Relaxed structures from a DFT study of the aqueous cleavage of the Ge-Si bond of Ge(OH)2F-SiH3 (a cluster model of SiGe) by water; 3 further explicit waters

They can include metastable forms and fragments. Learned potentials proposed many of the starting structures.

The reactants' complex (1 F, 1 Ge, 13 H, 6 O and 1 Si atoms, singlet), relaxed in B3LYP-D4 in a continuum of water:
22
pbc="F F F"
O -1.535 -0.049 0.194
Ge -0.358 1.271 -0.07
O 1.273 0.733 0.442
F -0.686 2.445 1.238
Si -0.571 2.265 -2.237
O 1.296 -0.398 2.946
O 1.959 -1.266 -1.237
O -1.322 -1.113 2.657
O -0.641 -2.129 -1.437
H -1.061 -1.424 -0.89
H 1.609 0.021 -0.173
H -1.981 2.682 -2.403
H 0.353 3.42 -2.278
H -0.188 1.225 -3.217
H 1.45 0.298 3.603
H 1.353 0.057 2.069
H 1.046 -1.614 -1.404
H 2.269 -0.941 -2.095
H -1.37 -2.081 2.643
H -1.474 -0.458 1.105
H -0.373 -0.903 2.855
H -1.047 -2.043 -2.313

The products' complex (1 F, 1 Ge, 13 H, 6 O and 1 Si atoms, singlet), relaxed in B3LYP-D4 in a continuum of water:
22
pbc="F F F"
O 0.429 1.465 -1.009
Ge 0.706 -0.203 -1.475
O 0.911 -1.38 -0.191
F 2.249 -0.18 -2.314
Si 2.722 1.692 1.638
O -1.479 -1.304 1.07
O -0.496 -0.834 -2.626
O -1.339 1.451 1.001
O -2.734 -1.857 -1.266
H -0.23 1.521 -0.254
H -0.769 -0.174 -3.287
H 3.754 1.796 2.701
H 3.283 0.945 0.487
H 1.542 0.974 2.175
H -0.921 1.78 1.812
H 0.089 -1.43 0.369
H -1.742 -1.853 1.825
H -1.988 -1.553 -1.829
H -1.435 0.478 1.139
H 2.327 3.055 1.209
H -2.038 -1.589 0.301
H -2.841 -2.798 -1.476

An intermediate (1 F, 1 Ge, 13 H, 6 O and 1 Si atoms, singlet), relaxed in B3LYP-D4 in a continuum of water:
22
pbc="F F F"
O 1.697 1.468 1.055
Ge 0.985 0.447 2.343
O -0.71 0.758 2.644
F 1.797 0.888 3.839
Si -2.457 -0.287 0.123
O -0.443 1.409 -2.542
O 1.522 -1.2 2.061
O 0.705 -1.951 -0.462
O 1.523 0.356 -1.319
H 1.353 2.379 1.057
H -1.294 0.446 1.85
H -2.573 0.552 -1.153
H -3.916 -0.707 0.19
H -1.945 -1.555 -0.571
H -0.522 1.104 -3.461
H 1.622 0.852 -0.445
H 1.235 -1.545 1.179
H 1.236 -0.586 -1.062
H -0.275 -1.939 -0.504
H 0.988 -2.775 -0.89
H -1.262 1.102 -2.098
H 0.733 0.784 -1.835

An intermediate (1 F, 1 Ge, 13 H, 6 O and 1 Si atoms, singlet), relaxed in B3LYP-D4 in a continuum of water:
22
pbc="F F F"
O -0.452 -1.003 -1.441
Ge 1.152 -0.576 0.172
O -0.238 -1.021 1.248
F 2.284 -0.141 1.553
Si 2.421 -2.25 -0.969
O -2.131 1.002 1.5
O 1.044 1.146 -0.367
O -0.193 2.998 1.27
O -2.632 0.496 -1.116
H -0.164 -0.823 -2.351
H 0.088 -1.175 2.15
H 1.779 -3.553 -0.679
H 2.376 -1.951 -2.419
H 3.811 -2.218 -0.461
H -1.543 1.792 1.503
H -1.495 0.251 1.493
H 0.55 1.231 -1.198
H -1.296 -0.472 -1.328
H 0.334 3.135 2.072
H 0.335 2.371 0.722
H -2.558 0.741 -0.155
H -3.472 0.021 -1.198
